Relaxed surfaces of TiB2 (P6/mmm)

Miller indices refer to the conventional cell with roughly a = 3.0 Å, c = 3.2 Å. A slab's termination, or an adsorbate's site, needn't be the most stable one. Unless it was free, the lattice is the bulk crystal's, which may come from another functional.

A (10-11) slab with N added as an adsorbate (B30NTi15), relaxed in r2SCAN with the first 24 atoms held:
46
Lattice="4.5375 4.1525 0 -4.5375 4.1525 0 0 0 23.5079" pbc="T T F"
B -3.025 4.948 6.19
B 0 4.948 6.19
B 3.025 4.948 6.19
Ti 0 2.469 6.469
Ti -1.512 6.621 6.469
Ti 1.512 6.621 6.469
B 0 0.165 6.665
B -1.512 4.318 6.665
B 1.512 4.318 6.665
B -1.512 3.199 8.102
B 1.512 3.199 8.102
B 0 7.352 8.102
Ti -3.025 4.99 8.5
Ti 0 4.99 8.5
Ti 3.025 4.99 8.5
B 0 2.643 8.79
B -1.512 6.796 8.79
B 1.512 6.796 8.79
B 0 1.55 10.171
B -1.512 5.703 10.171
B 1.512 5.703 10.171
Ti -1.512 3.347 10.504
Ti 1.512 3.347 10.504
Ti 0 7.499 10.504
B -3.023 5.143 10.842
B -0.002 5.143 10.842
B 3.025 5.143 10.837
B -3.025 4.049 12.216
B 0.001 4.049 12.216
B 3.025 4.043 12.213
Ti -0.004 1.701 12.495
Ti -1.512 5.851 12.519
Ti 1.517 5.854 12.495
B -1.512 3.495 12.903
B 1.515 3.488 12.901
B -0.002 7.64 12.901
B -1.512 2.315 14.245
B 1.492 2.402 14.303
B 0.021 6.554 14.303
Ti 3.025 4.24 14.55
Ti -2.991 4.22 14.638
Ti -0.034 4.22 14.638
B 0.003 1.74 14.79
B 1.51 5.892 14.79
B -1.512 5.987 14.962
N -1.512 4.791 15.767
